Relaxed crystal structures

RbNaCrO4 (P3), relaxed in r2SCAN:
{"group": "P3", "cell": {"a": 5.811, "c": 7.654}, "sites": [["Na", "1a", 0, 0, 0], ["Rb", "1a", 0, 0, 0.5052], ["Cr", "1b", "1/3", "2/3", 0.2768], ["O", "1b", "1/3", "2/3", 0.4902], ["O", "3d", 0.1755, 0.8152, 0.2026], ["Na", "1b", "1/3", "2/3", 0.7923], ["Cr", "1c", "2/3", "1/3", 0.7408], ["O", "1c", "2/3", "1/3", 0.5298], ["O", "3d", 0.9056, 0.2828, 0.814], ["Rb", "1c", "2/3", "1/3", 0.1692]]}

Na2CrO4 (I-42d), relaxed in r2SCAN:
{"group": "I-42d", "cell": {"a": 7.763, "c": 7.017}, "sites": [["Na", "8d", 0.2102, 0.25, 0.125], ["Cr", "4b", 0, 0, 0.5], ["O", "16e", 0.3272, 0.5305, 0.1305]]}

RbNaCrO4 (Cc), relaxed in r2SCAN:
{"group": "Cc", "cell": {"a": 5.604, "b": 9.851, "c": 9.37, "beta": 89.31}, "sites": [["Rb", "4a", 0.02, 1.0053, 0.46], ["Na", "4a", 0.0078, 0.6721, 0.166], ["Cr", "4a", 0.0045, 0.3342, 0.2584], ["O", "4a", -0.0362, 0.3173, 0.4311], ["O", "4a", 0.2889, 0.3592, 0.2238], ["O", "4a", 0.8474, 0.4648, 0.2043], ["O", "4a", 0.9132, 0.1948, 0.1803]]}

RbNaCrO4 (P-3), relaxed in r2SCAN:
{"group": "P-3", "cell": {"a": 5.783, "c": 8.739}, "sites": [["Rb", "1a", 0, 0, 0], ["Rb", "1b", 0, 0, 0.5], ["Na", "2d", "1/3", "2/3", 0.7323], ["Cr", "2d", "1/3", "2/3", 0.2889], ["O", "2d", "1/3", "2/3", 0.4755], ["O", "6g", 0.9219, 0.3074, 0.7721]]}

Rb3NaCr2O8 (P-3m1), no spin, relaxed in r2SCAN:
{"group": "P-3m1", "cell": {"a": 5.952, "c": 7.758}, "sites": [["Na", "1a", 0, 0, 0], ["Rb", "1b", 0, 0, 0.5], ["Rb", "2d", "1/3", "2/3", 0.8325], ["Cr", "2d", "1/3", "2/3", 0.267], ["O", "2d", "1/3", "2/3", 0.4759], ["O", "6i", 0.1833, 0.8167, 0.193]]}

KNaCrO4 (P-3), relaxed in r2SCAN:
{"group": "P-3", "cell": {"a": 5.741, "c": 8.147}, "sites": [["K", "1a", 0, 0, 0], ["K", "1b", 0, 0, 0.5], ["Na", "2d", "1/3", "2/3", 0.7608], ["Cr", "2d", "1/3", "2/3", 0.286], ["O", "2d", "1/3", "2/3", 0.4855], ["O", "6g", 0.9158, 0.2937, 0.78]]}

RbNaCrO4 (I-4), relaxed in r2SCAN:
{"group": "I-4", "cell": {"a": 5.982, "c": 7.251}, "sites": [["Cr", "2a", 0, 0, 0], ["Rb", "2b", 0, 0, 0.5], ["Na", "2c", 0, 0.5, 0.25], ["O", "8g", 0.1324, 0.1807, 0.131]]}

NaLiCrO4 (I212121), relaxed in r2SCAN:
{"group": "I2_12_12_1", "cell": {"a": 6.228, "b": 7.579, "c": 7.41}, "sites": [["Na", "4a", 0.121, 0, 0.25], ["Li", "4b", 0.25, 0.5803, 0], ["Cr", "4c", 0, 0.25, 0.8355], ["O", "8d", 0.2827, 0.2667, 0.2901], ["O", "8d", 0.4889, 0.0728, 0.038]]}

KNaCrO4 (P-1), no spin, relaxed in r2SCAN:
{"group": "P-1", "cell": {"a": 5.686, "b": 5.893, "c": 8.058, "alpha": 89.61, "beta": 91.36, "gamma": 120.96}, "sites": [["K", "1a", 0, 0, 0], ["K", "1b", 0, 0, 0.5], ["Na", "2i", 0.3363, 0.6483, 0.762], ["Cr", "2i", 0.6516, 0.3051, 0.7165], ["O", "2i", 0.6213, 0.3217, 0.5164], ["O", "2i", 0.9157, 0.2697, 0.761], ["O", "2i", 0.696, 0.5774, 0.8026], ["O", "2i", 0.3685, 0.0482, 0.7845]]}

CsNaCrO4 (P3), relaxed in r2SCAN:
{"group": "P3", "cell": {"a": 5.955, "c": 7.972}, "sites": [["Na", "1a", 0, 0, 0], ["Cs", "1a", 0, 0, 0.5053], ["Cr", "1b", "1/3", "2/3", 0.269], ["O", "1b", "1/3", "2/3", 0.4747], ["O", "3d", 0.1815, 0.8144, 0.1985], ["Na", "1b", "1/3", "2/3", 0.7692], ["Cr", "1c", "2/3", "1/3", 0.7467], ["O", "1c", "2/3", "1/3", 0.544], ["O", "3d", 0.9098, 0.2977, 0.8151], ["Cs", "1c", "2/3", "1/3", 0.1724]]}
